Relaxed point defects in SrTa2N4 (Cmcm)

Each is one defect in a periodic cell, named by the atoms that it adds and removes. Nearby atoms may have rearranged, and its site needn't be the most stable one. Unless it was free, the lattice is the bulk crystal's, which may come from another functional.

One interstitial N atom (N57Sr14Ta28, charge +2, atomic moments summing to 0.7 μB), loosely relaxed in r2SCAN:
99
Lattice="0 -10.5189 0 0 0 10.6526 -10.9579 -5.2594 0" pbc="T T T"
N -3.26 -10.529 0.003
Ta -9.304 -6.835 0.45
Ta -10.831 -11.96 0.761
Ta -7.713 -11.969 0.771
Ta -4.586 -11.966 0.787
Ta -6.145 -6.703 0.759
Ta -3.018 -6.695 0.776
Ta -1.482 -1.421 0.76
N -7.838 -7.995 1.02
N -0.028 -2.719 1.033
N -9.397 -13.241 1.094
N -6.271 -13.233 1.097
N -4.699 -7.958 1.101
N -1.592 -7.963 1.082
N -3.145 -2.706 1.11
N -7.825 -11.361 2.654
N -4.708 -11.33 2.653
Sr -9.408 -9.423 2.653
Sr -6.282 -9.373 2.651
Sr -3.155 -9.387 2.653
Sr -0.102 -9.223 2.654
N -9.416 -6.941 2.652
N -6.346 -6.123 2.652
N -3.126 -6.068 2.653
N -0.011 -6.121 2.653
N -9.488 -5.752 2.657
Sr -4.712 -4.145 2.653
Sr -1.572 -4.111 2.653
Sr -7.789 -4.031 2.653
N -1.502 -0.834 2.654
N -9.399 -13.24 4.214
N -6.274 -13.232 4.211
N -4.701 -7.956 4.205
N -1.594 -7.961 4.227
N -3.147 -2.703 4.199
N -7.839 -7.992 4.286
N -0.03 -2.718 4.275
Ta -10.837 -11.959 4.543
Ta -7.721 -11.967 4.534
Ta -4.595 -11.963 4.515
Ta -6.15 -6.697 4.542
Ta -3.028 -6.694 4.527
Ta -1.487 -1.418 4.546
Ta -9.312 -6.836 4.856
N -9.543 -10.53 5.317
N -6.402 -10.535 5.325
N -3.259 -10.53 5.3
N -4.838 -5.254 5.306
N -1.656 -5.246 5.336
N -0.139 -10.545 5.358
N -7.974 -5.305 5.369
Ta -9.275 -14.36 6.116
Ta -10.952 -9.185 6.098
Ta -7.678 -9.145 6.117
Ta -4.56 -9.094 6.109
Ta -1.453 -9.096 6.111
Ta -6.167 -3.835 6.112
Ta -3.055 -3.83 6.117
N -7.835 -13.088 6.431
N -6.259 -7.847 6.43
N -3.142 -7.813 6.428
N -0.008 -7.831 6.425
N -4.708 -2.571 6.425
N -1.599 -2.581 6.436
N -9.428 -7.844 6.505
N -9.408 -14.991 7.979
Sr -9.405 -11.691 7.979
Sr -6.261 -11.688 7.98
Sr -3.149 -11.666 7.98
N -7.831 -9.747 7.979
N -4.688 -9.72 7.978
N -1.578 -9.71 7.98
Sr -7.82 -6.414 7.978
Sr -4.714 -6.422 7.979
Sr -1.593 -6.439 7.978
N -6.264 -4.461 7.979
N -3.154 -4.476 7.979
N -0.024 -4.479 7.979
Sr -0.049 -1.168 7.982
N -7.837 -13.091 9.531
N -9.427 -7.844 9.455
N -6.26 -7.847 9.529
N -3.142 -7.816 9.531
N -0.01 -7.827 9.535
N -4.709 -2.567 9.535
N -1.601 -2.584 9.525
Ta -9.284 -14.363 9.839
Ta -7.68 -9.146 9.838
Ta -4.565 -9.095 9.845
Ta -1.451 -9.097 9.846
Ta -6.164 -3.837 9.842
Ta -3.064 -3.834 9.837
Ta -10.952 -9.184 9.857
N -9.545 -10.53 10.641
N -6.404 -10.536 10.631
N -0.143 -10.547 10.605
N -7.976 -5.3 10.587
N -1.661 -5.244 10.619
N -4.839 -5.259 10.651

One interstitial Sr atom (N56Sr15Ta28, charge +2), loosely relaxed in r2SCAN:
99
Lattice="0 -10.5189 0 0 0 10.6526 -10.9579 -5.2594 0" pbc="T T T"
N -3.143 -10.551 0.021
Ta -9.343 -6.901 0.024
N -4.79 -5.273 0.008
Ta -1.655 -1.457 0.701
Ta -10.865 -11.954 0.752
Ta -7.808 -11.981 0.785
Ta -4.723 -11.941 0.803
Ta -6.201 -6.685 0.77
Ta -3.075 -6.691 0.79
N -10.89 -7.98 0.907
N -7.964 -7.934 0.983
N -9.392 -13.236 1.107
N -6.275 -13.214 1.102
N -4.713 -7.942 1.11
N -1.594 -7.942 1.075
N -3.138 -2.678 1.123
Sr -9.936 -6.396 2.471
N -7.804 -11.329 2.641
N -4.718 -11.301 2.642
Sr -9.381 -9.456 2.616
N -3.11 -6.028 2.638
Sr -4.705 -4.145 2.64
N -1.409 -0.846 2.645
Sr -3.128 -9.412 2.65
Sr -6.282 -9.327 2.659
Sr -0.094 -9.041 2.731
N -6.389 -6.128 2.656
N -0.019 -6.107 2.65
Sr -1.539 -4.072 2.663
Sr -7.786 -4.014 2.704
N -6.251 -13.229 4.204
N -9.389 -13.055 4.203
N -7.889 -7.954 4.228
N -4.663 -7.969 4.184
N -10.832 -7.882 4.248
N -1.594 -7.939 4.246
N -3.154 -2.711 4.184
N -9.464 -5.049 4.261
Ta -4.68 -11.984 4.52
Ta -7.793 -11.931 4.542
Ta -3.109 -6.715 4.507
Ta -10.933 -11.855 4.59
Ta -6.168 -6.665 4.6
Ta -1.605 -1.389 4.634
Ta -9.272 -6.898 5.04
N -9.411 -10.501 5.326
N -6.324 -10.548 5.316
N -3.238 -10.547 5.28
N -4.63 -5.274 5.272
N -1.51 -5.245 5.31
N -7.461 -5.405 5.627
N -0.44 -10.622 5.67
Ta -9.41 -14.392 5.899
Ta -7.72 -9.232 6.127
Ta -4.606 -9.107 6.095
Ta -1.534 -9.087 6.144
Ta -6.317 -3.866 6.107
Ta -0.073 -3.906 6.118
Ta -3.225 -3.849 6.064
N -10.949 -13.101 6.383
N -7.839 -13.13 6.377
N -6.253 -7.893 6.382
N -3.198 -7.796 6.444
N -4.658 -2.56 6.421
N -1.581 -2.612 6.378
N -9.368 -7.888 6.66
Sr -9.397 -11.734 7.93
Sr -7.706 -6.403 7.945
N -9.393 -4.516 7.899
Sr -6.236 -11.761 7.969
Sr -3.135 -11.691 7.964
N -7.779 -9.836 7.972
N -4.68 -9.753 7.982
N -1.632 -9.646 8.047
Sr -1.594 -6.47 7.974
Sr -4.704 -6.439 7.978
N -3.157 -4.489 7.966
N -0.04 -4.524 7.967
N -6.203 -4.399 8.021
Sr -0.108 -1.139 7.957
N -9.36 -7.965 9.211
N -10.946 -13.098 9.533
N -7.841 -13.105 9.523
N -6.25 -7.895 9.543
N -3.152 -7.818 9.548
N -1.619 -2.609 9.528
N -4.696 -2.57 9.56
Ta -9.352 -14.397 9.717
Ta -7.659 -9.226 9.829
Ta -4.57 -9.107 9.83
Ta -3.199 -3.849 9.801
Ta -1.465 -9.113 9.882
Ta -0.126 -4.002 9.859
Ta -6.275 -3.864 9.858
N -7.894 -5.311 10.516
N -9.476 -10.562 10.647
N -6.314 -10.559 10.648
N -10.95 -5.304 10.552
N -1.594 -5.264 10.606

One interstitial Sr atom (N56Sr15Ta28, charge +3, atomic moments summing to 0.7 μB), loosely relaxed in r2SCAN:
99
Lattice="0 -10.5189 0 0 0 10.6526 -10.9579 -5.2594 0" pbc="T T T"
N -6.312 -10.564 0
N -3.143 -10.556 0.012
Ta -9.341 -6.887 0.034
N -4.778 -5.276 -0.001
Ta -10.879 -11.944 0.749
Ta -1.678 -1.458 0.676
Ta -7.823 -11.983 0.787
Ta -4.744 -11.948 0.802
Ta -6.2 -6.685 0.762
Ta -3.08 -6.694 0.788
N -10.885 -7.97 0.911
N -7.962 -7.925 0.99
N -9.4 -13.241 1.102
N -6.286 -13.228 1.102
N -4.709 -7.94 1.107
N -1.588 -7.945 1.068
N -3.144 -2.682 1.116
Sr -9.981 -6.422 2.505
N -7.807 -11.335 2.639
N -4.724 -11.312 2.641
Sr -9.375 -9.459 2.612
Sr -3.131 -9.417 2.645
N -0.016 -6.106 2.645
N -3.107 -6.03 2.634
Sr -4.706 -4.143 2.639
N -1.417 -0.856 2.646
Sr -6.279 -9.335 2.651
Sr -0.107 -9.034 2.715
N -6.396 -6.122 2.651
Sr -1.538 -4.071 2.655
Sr -7.809 -4.024 2.697
N -6.267 -13.236 4.2
N -9.393 -13.064 4.207
N -7.872 -7.979 4.236
N -4.657 -7.966 4.179
N -1.582 -7.933 4.246
N -3.151 -2.707 4.183
N -10.814 -7.884 4.267
N -9.532 -5.037 4.365
Ta -4.693 -11.985 4.52
Ta -7.804 -11.936 4.538
Ta -3.102 -6.709 4.503
Ta -10.923 -11.853 4.584
Ta -6.156 -6.669 4.579
Ta -1.623 -1.39 4.613
Ta -9.231 -6.939 5.076
N -6.31 -10.56 5.318
N -3.226 -10.55 5.277
N -9.408 -10.506 5.326
N -4.635 -5.277 5.269
N -1.514 -5.242 5.309
N -0.389 -10.582 5.59
N -7.508 -5.399 5.558
Ta -9.413 -14.35 5.997
Ta -7.692 -9.257 6.134
Ta -4.6 -9.11 6.097
Ta -1.533 -9.063 6.14
Ta -6.313 -3.862 6.1
Ta -3.216 -3.85 6.063
Ta -0.08 -3.912 6.112
N -10.951 -13.076 6.413
N -7.835 -13.118 6.399
N -6.245 -7.893 6.379
N -3.185 -7.798 6.439
N -4.671 -2.572 6.411
N -1.58 -2.604 6.372
N -9.356 -7.909 6.675
Sr -7.699 -6.412 7.948
N -9.393 -4.528 7.911
Sr -0.102 -1.149 7.943
Sr -6.23 -11.759 7.972
Sr -9.396 -11.7 7.957
Sr -3.139 -11.696 7.959
N -7.766 -9.829 7.983
N -4.674 -9.751 7.979
N -1.617 -9.668 8.021
Sr -4.696 -6.441 7.974
Sr -1.593 -6.449 7.98
N -3.158 -4.478 7.964
N -0.041 -4.503 7.971
N -6.216 -4.415 8
N -9.353 -7.953 9.22
N -10.944 -13.098 9.524
N -7.841 -13.108 9.518
N -6.246 -7.893 9.547
N -3.141 -7.828 9.54
N -1.618 -2.601 9.532
N -4.706 -2.579 9.556
Ta -9.355 -14.385 9.741
Ta -7.656 -9.222 9.842
Ta -4.567 -9.108 9.829
Ta -6.281 -3.865 9.85
Ta -3.206 -3.852 9.805
Ta -1.462 -9.11 9.867
Ta -0.123 -3.99 9.865
N -10.948 -5.295 10.549
N -7.885 -5.304 10.516
N -9.468 -10.561 10.646
N -1.586 -5.264 10.606

One interstitial Ta atom (N56Sr14Ta29, charge +5), loosely relaxed in r2SCAN:
99
Lattice="0 -10.5189 0 0 0 10.6526 -10.9579 -5.2594 0" pbc="T T T"
N -9.392 -10.521 0.01
N -6.288 -10.521 0.014
Ta -9.659 -6.677 0.494
Ta -6.002 -6.683 0.491
Ta -10.866 -11.955 0.779
Ta -4.778 -11.956 0.781
Ta -7.822 -11.906 0.775
Ta -2.95 -6.676 0.788
Ta -1.741 -1.419 0.788
N -9.374 -13.203 1.089
N -6.286 -13.2 1.089
N -7.828 -8.031 1.065
N -1.527 -7.967 1.104
N -4.654 -7.93 1.073
N -3.176 -2.704 1.109
N -0.052 -2.67 1.076
N -4.691 -11.356 2.66
N -7.829 -11.321 2.661
Sr -9.502 -9.47 2.66
Sr -6.16 -9.469 2.659
Sr -0.005 -9.36 2.659
Sr -3.119 -9.34 2.659
Ta -7.832 -7.012 2.66
N -3.095 -6.074 2.66
N -0.005 -6.104 2.661
N -9.415 -6.006 2.657
N -6.251 -6.007 2.665
Sr -4.697 -4.111 2.659
Sr -1.583 -4.088 2.66
Sr -7.831 -3.927 2.66
N -1.603 -0.807 2.66
N -9.373 -13.204 4.232
N -6.286 -13.2 4.231
N -1.526 -7.967 4.216
N -4.65 -7.931 4.246
N -3.176 -2.703 4.212
N -0.051 -2.67 4.244
N -7.83 -8.032 4.255
Ta -10.859 -11.954 4.545
Ta -4.771 -11.955 4.538
Ta -7.814 -11.906 4.545
Ta -2.944 -6.677 4.534
Ta -1.735 -1.416 4.529
Ta -9.656 -6.677 4.829
Ta -5.995 -6.685 4.824
N -9.397 -10.521 5.31
N -6.293 -10.52 5.307
N -3.165 -10.53 5.324
N -1.554 -5.262 5.327
N -4.693 -5.267 5.376
N -7.842 -5.209 5.407
N -0.024 -0.017 5.379
Ta -9.304 -14.336 6.147
Ta -7.809 -9.145 6.104
Ta -4.556 -9.125 6.101
Ta -1.458 -9.075 6.144
Ta -0.114 -3.872 6.094
Ta -6.314 -3.821 6.148
Ta -3.209 -3.817 6.142
N -10.941 -13.077 6.441
N -9.39 -7.816 6.422
N -6.265 -7.815 6.428
N -3.088 -7.84 6.426
N -4.709 -2.561 6.439
N -1.606 -2.582 6.421
N -7.82 -13.057 6.466
N -9.399 -14.991 7.986
Sr -3.13 -11.663 7.986
Sr -9.405 -11.635 7.987
Sr -6.241 -11.638 7.988
N -7.826 -9.69 7.986
N -4.68 -9.671 7.986
N -1.538 -9.741 7.986
Sr -7.828 -6.417 7.986
Sr -4.664 -6.444 7.985
Sr -1.559 -6.4 7.988
N -6.253 -4.474 7.986
N -3.156 -4.481 7.986
N -0.013 -4.406 7.987
Sr -0.027 -1.188 7.987
N -10.942 -13.078 9.531
N -7.823 -13.057 9.508
N -6.265 -7.814 9.542
N -3.089 -7.841 9.546
N -4.709 -2.56 9.534
N -9.391 -7.818 9.552
N -1.607 -2.581 9.552
Ta -9.313 -14.337 9.821
Ta -1.463 -9.076 9.827
Ta -6.32 -3.82 9.825
Ta -3.213 -3.817 9.828
Ta -7.813 -9.146 9.868
Ta -4.557 -9.125 9.874
Ta -0.116 -3.872 9.878
N -3.162 -10.529 10.647
N -4.692 -5.27 10.597
N -1.553 -5.264 10.645
N -7.834 -5.211 10.565
N -0.021 -0.015 10.591

N in place of one Sr atom (N57Sr13Ta28, charge +1), loosely relaxed in r2SCAN:
98
Lattice="0 -10.5189 0 0 0 10.6526 -10.9579 -5.2594 0" pbc="T T T"
N -4.829 -5.208 0
Ta -1.494 -1.498 0.522
Ta -9.3 -6.779 0.572
Ta -7.73 -11.942 0.816
Ta -4.611 -11.894 0.794
Ta -6.133 -6.652 0.78
Ta -3.009 -6.65 0.791
Ta -10.845 -12.044 0.875
N -0.045 -2.741 0.994
N -9.35 -13.207 1.092
N -6.27 -13.186 1.121
N -7.862 -7.921 1.116
N -4.689 -7.909 1.117
N -1.575 -7.913 1.066
N -3.131 -2.631 1.108
N -9.808 -6.128 2.634
N -4.64 -11.253 2.658
N -7.831 -11.244 2.658
Sr -2.817 -9.389 2.657
Sr -9.424 -9.307 2.659
Sr -6.217 -9.319 2.657
N -6.334 -6.039 2.658
N -3.124 -5.995 2.658
N -0.007 -5.982 2.657
N -10.946 -5.464 2.667
Sr -8.157 -4.186 2.659
Sr -4.777 -4.078 2.659
Sr -1.582 -4.022 2.659
N -1.153 -0.829 2.674
N -9.356 -13.203 4.223
N -6.272 -13.176 4.195
N -7.869 -7.92 4.209
N -4.695 -7.905 4.206
N -3.134 -2.626 4.206
N -1.584 -7.912 4.251
N -0.031 -2.731 4.326
Ta -10.865 -12.046 4.435
Ta -7.755 -11.938 4.496
Ta -4.639 -11.89 4.517
Ta -6.156 -6.642 4.527
Ta -3.032 -6.647 4.516
Ta -9.318 -6.788 4.778
Ta -1.521 -1.485 4.779
N -9.526 -10.534 5.326
N -6.366 -10.496 5.315
N -3.225 -10.497 5.338
N -7.989 -5.26 5.34
N -4.821 -5.21 5.311
N -1.689 -5.2 5.344
N -0.142 -10.563 5.461
Ta -9.308 -14.335 6.127
Ta -10.891 -9.228 6.055
Ta -7.677 -9.091 6.103
Ta -1.428 -9.083 6.115
Ta -4.552 -9.044 6.103
Ta -6.192 -3.781 6.123
Ta -3.112 -3.83 6.113
N -10.949 -13.065 6.431
N -7.831 -13.07 6.438
N -6.275 -7.788 6.41
N -3.143 -7.772 6.434
N -4.719 -2.53 6.428
N -9.403 -7.825 6.461
N -1.633 -2.534 6.471
N -9.389 -14.976 7.983
Sr -9.392 -11.653 7.981
Sr -6.268 -11.63 7.984
Sr -3.175 -11.625 7.984
N -7.806 -9.679 7.985
N -4.692 -9.655 7.984
N -1.58 -9.675 7.982
Sr -7.835 -6.402 7.992
Sr -4.722 -6.4 7.98
Sr -1.581 -6.41 7.983
N -6.27 -4.441 7.983
N -3.159 -4.434 7.982
N -0.011 -4.426 7.979
Sr -0.026 -1.172 7.982
N -10.949 -13.067 9.538
N -7.831 -13.064 9.527
N -9.41 -7.83 9.521
N -3.148 -7.771 9.536
N -4.723 -2.531 9.54
N -1.635 -2.531 9.486
N -6.277 -7.787 9.565
Ta -9.299 -14.333 9.839
Ta -1.433 -9.08 9.848
Ta -6.193 -3.781 9.845
Ta -3.105 -3.837 9.845
Ta -10.879 -9.214 9.896
Ta -7.687 -9.097 9.858
Ta -4.56 -9.046 9.859
N -0.163 -10.563 10.505
N -9.535 -10.533 10.635
N -6.379 -10.498 10.648
N -3.241 -10.498 10.634
N -8.004 -5.261 10.629
N -1.708 -5.204 10.62

N in place of one Sr atom (N57Sr13Ta28, charge +3), loosely relaxed in r2SCAN:
98
Lattice="0 -10.5189 0 0 0 10.6526 -10.9579 -5.2594 0" pbc="T T T"
N -6.296 -10.502 0.002
Ta -9.347 -6.799 0.383
Ta -1.596 -1.531 0.377
Ta -7.837 -11.918 0.809
Ta -4.73 -11.895 0.785
Ta -6.173 -6.643 0.779
Ta -3.049 -6.648 0.796
Ta -10.917 -12.046 0.89
N -0.014 -2.65 1.009
N -9.359 -13.201 1.093
N -6.276 -13.161 1.118
N -7.879 -7.888 1.083
N -4.683 -7.904 1.112
N -1.583 -7.929 1.084
N -3.1 -2.618 1.093
N -4.637 -11.268 2.653
N -10.953 -11.234 2.661
N -7.839 -11.243 2.655
Sr -9.412 -9.297 2.656
Sr -6.238 -9.311 2.657
Sr -2.96 -9.319 2.658
N -6.319 -6.041 2.658
N -3.109 -6.002 2.66
N -9.802 -5.828 2.66
Sr -7.998 -4.102 2.653
Sr -4.735 -4.075 2.655
Sr -1.567 -4.036 2.657
N -1.174 -0.563 2.654
N -0.009 -0.418 2.655
N -9.352 -13.206 4.217
N -6.271 -13.164 4.188
N -7.881 -7.891 4.23
N -4.684 -7.902 4.206
N -1.577 -7.927 4.237
N -3.098 -2.613 4.217
N -0.02 -2.649 4.304
Ta -10.883 -12.048 4.434
Ta -7.792 -11.929 4.504
Ta -4.687 -11.891 4.519
Ta -6.163 -6.643 4.54
Ta -3.029 -6.649 4.53
Ta -9.339 -6.798 4.923
Ta -1.58 -1.529 4.935
N -9.498 -10.523 5.326
N -6.323 -10.503 5.308
N -4.752 -5.215 5.322
N -1.619 -5.218 5.343
N -3.176 -10.516 5.358
N -7.913 -5.251 5.37
N -0.067 -0.035 5.49
Ta -9.351 -14.345 6.128
Ta -10.937 -9.272 6.066
Ta -7.668 -9.111 6.103
Ta -4.55 -9.055 6.107
Ta -1.443 -9.086 6.116
Ta -3.218 -3.871 6.123
Ta -6.288 -3.802 6.124
N -10.942 -13.076 6.431
N -7.827 -13.064 6.437
N -6.254 -7.809 6.403
N -3.126 -7.787 6.433
N -4.72 -2.559 6.408
N -9.389 -7.841 6.519
N -1.618 -2.557 6.532
N -9.378 -14.972 7.984
Sr -9.378 -11.658 7.984
Sr -6.252 -11.65 7.985
Sr -3.184 -11.641 7.984
N -7.787 -9.691 7.983
N -4.683 -9.665 7.983
N -1.576 -9.69 7.982
Sr -7.797 -6.405 7.981
Sr -4.715 -6.417 7.984
Sr -1.581 -6.415 7.985
N -6.279 -4.438 7.983
N -3.179 -4.445 7.986
N -0.009 -4.448 7.988
Sr -0.01 -1.171 7.985
N -9.38 -7.836 9.444
N -1.616 -2.56 9.437
N -10.951 -13.08 9.536
N -7.836 -13.062 9.527
N -3.126 -7.793 9.536
N -6.251 -7.811 9.564
N -4.724 -2.56 9.557
Ta -9.41 -14.353 9.838
Ta -1.484 -9.091 9.838
Ta -6.353 -3.803 9.849
Ta -10.953 -9.276 9.918
Ta -7.676 -9.112 9.858
Ta -4.568 -9.061 9.855
Ta -3.259 -3.855 9.864
N -0.035 -0.029 10.469
N -9.466 -10.518 10.641
N -3.146 -10.515 10.594
N -7.88 -5.248 10.598
N -1.579 -5.233 10.635
N -4.724 -5.22 10.65

N in place of one Sr atom (N57Sr13Ta28, charge -1), loosely relaxed in r2SCAN:
98
Lattice="0 -10.5189 0 0 0 10.6526 -10.9579 -5.2594 0" pbc="T T T"
N -6.346 -10.501 0.007
Ta -1.515 -1.514 0.489
Ta -9.292 -6.762 0.6
Ta -7.745 -11.926 0.816
Ta -4.633 -11.886 0.8
Ta -6.108 -6.657 0.767
Ta -2.999 -6.632 0.786
Ta -10.856 -12.023 0.88
N -1.566 -7.913 1.046
N -0.036 -2.684 1.045
N -9.353 -13.194 1.074
N -6.267 -13.169 1.132
N -7.849 -7.891 1.149
N -4.672 -7.908 1.121
N -3.104 -2.602 1.13
N -0.015 -0.151 2.534
Sr -2.832 -9.371 2.633
N -10.956 -11.258 2.659
N -7.831 -11.26 2.668
N -4.629 -11.251 2.666
Sr -9.409 -9.299 2.694
Sr -6.217 -9.318 2.674
N -9.808 -6.028 2.67
N -6.323 -6.021 2.659
N -3.115 -6.008 2.656
Sr -8.106 -4.137 2.652
Sr -4.745 -4.064 2.669
Sr -1.558 -4.007 2.704
N -1.143 -0.765 2.803
N -6.273 -13.181 4.21
N -7.844 -7.929 4.221
N -4.692 -7.934 4.215
N -3.141 -2.665 4.202
N -9.363 -13.219 4.26
N -10.938 -8.056 4.34
N -1.597 -7.952 4.266
Ta -10.941 -12.072 4.461
Ta -7.798 -11.917 4.535
Ta -4.644 -11.885 4.542
Ta -3.154 -6.674 4.53
Ta -6.318 -6.619 4.522
Ta -9.45 -6.762 4.846
Ta -1.561 -1.407 4.829
N -9.477 -10.527 5.332
N -6.379 -10.485 5.322
N -3.211 -10.499 5.346
N -7.735 -5.241 5.322
N -4.618 -5.229 5.312
N -1.545 -5.241 5.342
N -10.916 -5.316 5.461
Ta -0.01 -4.027 5.985
Ta -3.259 -3.805 6.045
Ta -9.49 -14.404 6.084
Ta -1.509 -9.177 6.077
Ta -7.681 -9.055 6.079
Ta -4.56 -9.05 6.071
Ta -6.392 -3.784 6.071
N -10.952 -13.071 6.443
N -7.821 -13.041 6.447
N -6.256 -7.778 6.432
N -4.714 -2.524 6.417
N -1.611 -2.52 6.441
N -9.358 -7.779 6.489
N -3.145 -7.767 6.453
Sr -9.395 -11.671 7.948
Sr -1.581 -6.425 7.93
N -9.376 -14.983 7.971
Sr -3.177 -11.664 7.982
Sr -6.272 -11.644 7.98
N -7.81 -9.678 8.005
N -4.696 -9.68 7.983
N -1.588 -9.72 7.954
Sr -7.811 -6.409 8.007
Sr -4.71 -6.394 7.955
N -6.27 -4.427 7.988
N -3.153 -4.414 7.987
N -0.001 -4.413 8.002
Sr -0.008 -1.218 7.98
N -10.953 -13.081 9.504
N -7.833 -13.069 9.524
N -3.144 -7.786 9.519
N -1.614 -2.532 9.488
N -9.396 -7.818 9.555
N -6.275 -7.793 9.581
N -4.716 -2.545 9.564
Ta -9.353 -14.354 9.826
Ta -7.726 -9.116 9.848
Ta -4.582 -9.06 9.831
Ta -1.454 -9.085 9.825
Ta -3.163 -3.863 9.82
Ta -6.262 -3.799 9.826
Ta -10.911 -9.227 9.877
N -0.12 -10.542 10.465
N -9.495 -10.517 10.641
N -3.209 -10.501 10.623
N -7.948 -5.245 10.62
N -4.77 -5.22 10.647
N -1.658 -5.212 10.631

N in place of one Sr atom (N57Sr13Ta28, charge -3), loosely relaxed in r2SCAN:
98
Lattice="0 -10.5189 0 0 0 10.6526 -10.9579 -5.2594 0" pbc="T T T"
N -7.714 -5.238 0.002
Ta -1.686 -1.512 0.506
Ta -7.943 -11.898 0.798
Ta -4.821 -11.928 0.796
Ta -9.524 -6.661 0.788
Ta -6.381 -6.668 0.802
Ta -3.233 -6.659 0.798
Ta -0.124 -6.759 0.876
N -9.384 -13.168 1.063
N -6.265 -13.181 1.122
N -7.803 -7.953 1.092
N -4.68 -7.944 1.097
N -1.607 -7.938 1.07
N -3.115 -2.679 1.078
N -0.023 -2.674 1.089
Sr -8.065 -4.109 2.65
N -7.82 -11.273 2.65
N -4.611 -11.281 2.65
Sr -9.376 -9.307 2.692
Sr -6.2 -9.343 2.674
Sr -2.934 -9.294 2.65
N -9.39 -6.184 2.67
N -6.305 -6.028 2.652
N -3.142 -6.036 2.655
N -0.01 -5.987 2.666
Sr -4.738 -4.097 2.662
Sr -1.576 -4.038 2.699
N -1.559 -0.982 2.65
N -0.784 -10.628 3.168
N -9.349 -13.187 4.24
N -6.243 -13.204 4.174
N -10.934 -8 4.231
N -7.802 -7.975 4.231
N -4.681 -7.954 4.207
N -3.154 -2.743 4.233
N -1.586 -7.921 4.298
Ta -10.916 -12.044 4.475
Ta -7.731 -11.953 4.543
Ta -4.577 -11.942 4.542
Ta -6.378 -6.646 4.547
Ta -3.219 -6.653 4.565
Ta -9.488 -6.615 4.604
Ta -1.51 -1.354 4.685
N -9.466 -10.5 5.329
N -6.365 -10.498 5.315
N -3.18 -10.502 5.307
N -7.757 -5.257 5.295
N -4.671 -5.239 5.325
N -1.618 -5.219 5.352
N -10.787 -5.284 5.579
Ta -1.452 -9.155 6.016
Ta -10.788 -9.108 6.024
Ta -9.385 -14.356 6.11
Ta -7.664 -9.085 6.075
Ta -4.547 -9.065 6.082
Ta -6.183 -3.771 6.093
Ta -2.98 -3.845 6.05
N -10.905 -13.057 6.435
N -7.763 -13.045 6.422
N -9.357 -7.806 6.426
N -6.224 -7.784 6.427
N -3.135 -7.773 6.444
N -4.696 -2.509 6.424
N -1.546 -2.515 6.45
Sr -3.125 -11.676 7.949
N -1.567 -9.7 7.938
Sr -1.55 -6.418 7.915
N -9.334 -14.927 8.01
Sr -9.365 -11.671 7.958
Sr -6.243 -11.641 7.979
N -10.94 -9.706 7.99
N -7.8 -9.688 7.982
N -4.674 -9.708 7.967
Sr -10.91 -6.405 7.982
Sr -7.799 -6.392 7.967
Sr -4.679 -6.374 7.952
N -6.253 -4.432 7.985
N -3.125 -4.425 7.984
N -7.804 -13.034 9.535
N -9.38 -7.81 9.536
N -6.24 -7.783 9.515
N -3.129 -7.802 9.5
N -0.004 -7.813 9.521
N -1.542 -2.567 9.478
N -4.694 -2.541 9.543
Ta -7.936 -9.058 9.838
Ta -1.67 -9.062 9.798
Ta -4.806 -9.044 9.823
Ta -3.267 -3.852 9.83
Ta -0.064 -3.92 9.835
Ta -6.392 -3.797 9.836
Ta -9.522 -14.341 9.866
N -9.261 -10.478 10.622
N -6.103 -10.5 10.646
N -2.956 -10.522 10.591
N -10.833 -5.289 10.558
N -1.427 -5.272 10.638
N -4.57 -5.244 10.633
